Relaxed structures: Fm-3m BaSe(100) on I4/mmm BaO2(001)

5 cells of BaSe(100) on 8 of BaO2(001), with [031] along [110]; the film is strained by +2.6% and +2.6% in the plane and −0.7% along its normal. The learned potential PET-MAD placed the film on the substrate, for up to three pairs of terminations. DFT then relaxed up to 6 Å on each side of the interface, with the rest of the substrate held and the rest of the film rigid, and the same atoms of each slab alone.

The interface (78 Ba, 96 O and 30 Se atoms), relaxed in r2SCAN+rVV10:
204
Lattice="7.5807 7.5807 0 -7.5807 7.5807 0 0 0 51.2" pbc="T T F"
O -0.004 3.781 6.803
O -3.794 7.572 6.803
O -0.004 7.572 6.803
O 3.787 7.572 6.803
O -3.794 11.362 6.803
O -0.004 11.362 6.803
O 3.787 11.362 6.803
O -0.004 15.152 6.803
Ba -1.901 5.672 7.562
Ba 1.89 5.672 7.562
Ba -5.691 9.462 7.562
Ba -1.901 9.462 7.562
Ba 1.89 9.462 7.562
Ba 5.68 9.462 7.562
Ba -1.9 13.252 7.562
Ba 1.89 13.252 7.562
O -0.006 3.783 8.297
O 3.784 3.783 8.297
O -3.797 7.573 8.297
O -0.006 7.573 8.297
O 3.784 7.573 8.297
O 7.574 7.573 8.297
O -0.006 11.364 8.297
O 3.784 11.364 8.297
O 1.892 1.897 10.2
O -5.688 5.687 10.2
O -1.898 5.687 10.2
O 1.892 5.687 10.2
O 5.683 5.687 10.2
O -1.898 9.477 10.2
O 1.892 9.477 10.2
O 5.683 9.477 10.2
Ba -0.003 3.784 10.942
Ba -3.794 7.574 10.942
Ba -0.003 7.574 10.942
Ba 3.787 7.574 10.942
Ba -3.794 11.365 10.942
Ba -0.003 11.365 10.942
Ba 3.787 11.365 10.942
Ba -0.003 15.155 10.942
O -1.895 1.895 11.679
O 1.895 1.895 11.679
O -5.685 5.686 11.679
O -1.895 5.686 11.679
O 1.895 5.686 11.679
O 5.686 5.686 11.679
O -1.895 9.476 11.679
O 1.895 9.476 11.679
O 0 0 13.595
O -3.79 3.79 13.595
O 0 3.79 13.595
O 3.79 3.79 13.595
O -3.79 7.581 13.595
O 0 7.581 13.595
O 3.79 7.581 13.595
O 0 11.371 13.595
Ba -1.895 1.895 14.34
Ba 1.895 1.895 14.34
Ba -5.685 5.686 14.34
Ba -1.895 5.686 14.34
Ba 1.895 5.686 14.34
Ba 5.686 5.686 14.34
Ba -1.895 9.476 14.34
Ba 1.895 9.476 14.34
O 0 0 15.085
O -3.79 3.79 15.085
O 0 3.79 15.085
O 3.79 3.79 15.085
O -3.79 7.581 15.085
O 0 7.581 15.085
O 3.79 7.581 15.085
O 0 11.371 15.085
O -1.895 1.895 17.002
O 1.895 1.895 17.002
O -5.686 5.685 17.002
O -1.895 5.686 17.002
O 1.895 5.686 17.002
O 5.686 5.686 17.002
O -1.895 9.476 17.002
O 1.895 9.476 17.002
Ba 0 0 17.747
Ba -3.79 3.79 17.747
Ba 0 3.79 17.747
Ba 3.79 3.79 17.747
Ba -3.79 7.581 17.747
Ba 0 7.581 17.747
Ba 3.79 7.581 17.747
Ba 0 11.371 17.747
O -1.895 1.895 18.492
O 1.895 1.895 18.492
O -5.685 5.686 18.492
O -1.895 5.686 18.492
O 1.895 5.686 18.492
O 5.686 5.686 18.492
O -1.895 9.476 18.492
O 1.895 9.476 18.492
O 0 0 20.408
O -3.79 3.79 20.408
O 0 3.79 20.408
O 3.79 3.79 20.408
O -3.79 7.581 20.408
O 0 7.581 20.408
O 3.79 7.581 20.408
O 0 11.371 20.408
Ba 1.895 1.911 21.134
Ba -5.67 5.693 21.131
Ba 5.668 9.475 21.124
Ba -1.888 13.248 21.121
Ba -1.907 5.71 21.18
Ba 1.867 5.67 21.176
Ba 1.904 9.446 21.175
Ba -1.868 9.479 21.178
O 0.001 0.014 21.868
O -0.052 3.812 21.89
O 3.766 7.525 21.887
O -3.765 7.63 21.892
O 0 7.576 21.902
O 0.055 11.344 21.888
O -3.782 11.37 21.889
O 3.782 11.377 21.889
O 1.8 2 23.737
O -5.612 5.819 23.73
O 5.571 9.382 23.71
O -1.766 13.186 23.7
O 1.822 5.598 23.941
O 1.965 9.377 23.938
O -1.967 5.758 23.966
O -1.799 9.531 23.963
Ba -0.01 0.022 24.344
Ba 3.861 7.429 24.529
Ba -3.767 11.373 24.534
Ba 3.769 11.368 24.534
Ba -0.146 3.718 24.574
Ba -3.86 7.723 24.602
Ba 0.148 11.441 24.554
Ba 0.017 7.563 24.791
O 1.819 1.957 25.23
O -5.659 5.786 25.222
O 5.613 9.397 25.203
O -1.794 13.227 25.194
O 1.816 5.485 25.425
O -2.089 5.764 25.447
O 2.091 9.35 25.421
O -1.764 9.666 25.444
Se -1.327 2.959 28.041
Ba 1.662 4.521 28.039
Se 4.597 6.021 28.039
Se -4.422 8.89 28.042
Ba 3.045 9.054 28.037
Se 1.542 11.98 28.038
Ba -2.843 5.896 28.055
Se 0.092 7.482 28.119
Ba -1.496 10.413 28.05
Ba 0.11 15.025 28.146
Ba -1.409 2.929 31.297
Se 1.626 4.434 31.299
Se -2.931 5.935 31.31
Ba 4.629 5.955 31.297
Ba 0.098 7.466 31.333
Ba -4.437 8.973 31.3
Se 3.13 8.995 31.296
Se -1.433 10.496 31.306
Ba 1.608 11.996 31.299
Se 0.099 15.041 31.304
Se -1.417 2.914 34.591
Ba 1.615 4.431 34.591
Ba -2.933 5.947 34.591
Se 4.647 5.947 34.591
Se 0.099 7.463 34.591
Se -4.45 8.979 34.591
Ba 3.131 8.979 34.591
Ba -1.417 10.495 34.591
Se 1.615 12.011 34.591
Ba 0.099 15.043 34.591
Ba -1.417 2.914 37.873
Se 1.615 4.431 37.873
Se -2.933 5.947 37.873
Ba 4.647 5.947 37.873
Ba 0.099 7.463 37.873
Ba -4.45 8.979 37.873
Se 3.131 8.979 37.873
Se -1.417 10.495 37.873
Ba 1.615 12.011 37.873
Se 0.099 15.043 37.873
Se -1.417 2.917 41.162
Ba 1.621 4.434 41.169
Se 4.648 5.95 41.162
Ba -2.928 5.951 41.169
Se 0.099 7.466 41.162
Se -4.449 8.982 41.162
Ba 3.137 8.983 41.169
Ba -1.411 10.499 41.169
Se 1.615 12.014 41.162
Ba 0.105 15.047 41.169
Ba -1.413 2.914 44.363
Se 1.618 4.431 44.39
Se -2.93 5.947 44.39
Ba 4.651 5.947 44.363
Ba 0.103 7.463 44.363
Ba -4.446 8.979 44.363
Se 3.134 8.98 44.39
Se -1.414 10.496 44.39
Ba 1.619 12.011 44.363
Se 0.102 15.044 44.39

The strained slab of Fm-3m BaSe(100) alone (30 Ba and 30 Se atoms), relaxed in r2SCAN+rVV10:
60
Lattice="7.5807 7.5807 0 -7.5807 7.5807 0 0 0 30.24" pbc="T T F"
Se -1.409 2.908 6.963
Ba 1.624 4.422 6.989
Ba -2.924 5.939 6.989
Se 4.656 5.94 6.963
Se 0.107 7.457 6.963
Se -4.441 8.973 6.963
Ba 3.14 8.971 6.989
Ba -1.408 10.487 6.989
Se 1.624 12.005 6.963
Ba 0.108 15.035 6.989
Ba -1.411 2.908 10.182
Se 1.621 4.427 10.189
Se -2.927 5.943 10.189
Ba 4.654 5.94 10.182
Ba 0.105 7.457 10.182
Ba -4.443 8.973 10.182
Se 3.137 8.975 10.189
Se -1.411 10.491 10.189
Ba 1.621 12.005 10.182
Se 0.105 15.04 10.189
Se -1.413 2.907 13.478
Ba 1.62 4.423 13.478
Ba -2.929 5.939 13.478
Se 4.652 5.939 13.478
Se 0.104 7.455 13.478
Se -4.445 8.971 13.478
Ba 3.136 8.971 13.478
Ba -1.412 10.488 13.478
Se 1.62 12.004 13.478
Ba 0.104 15.036 13.478
Ba -1.413 2.907 16.76
Se 1.62 4.423 16.76
Se -2.929 5.939 16.76
Ba 4.652 5.939 16.76
Ba 0.104 7.455 16.76
Ba -4.445 8.971 16.76
Se 3.136 8.971 16.76
Se -1.412 10.488 16.76
Ba 1.62 12.004 16.76
Se 0.104 15.036 16.76
Se -1.412 2.91 20.05
Se 4.653 5.942 20.05
Se 0.104 7.458 20.05
Se -4.444 8.975 20.05
Se 1.62 12.007 20.05
Ba 1.626 4.427 20.057
Ba -2.923 5.943 20.057
Ba 3.142 8.975 20.057
Ba -1.407 10.492 20.057
Ba 0.11 15.04 20.057
Ba -1.409 2.907 23.25
Se 1.623 4.424 23.277
Se -2.925 5.94 23.277
Ba 4.656 5.939 23.25
Ba 0.108 7.455 23.25
Ba -4.441 8.971 23.25
Se 3.139 8.972 23.277
Se -1.409 10.488 23.277
Ba 1.624 12.004 23.25
Se 0.107 15.037 23.277
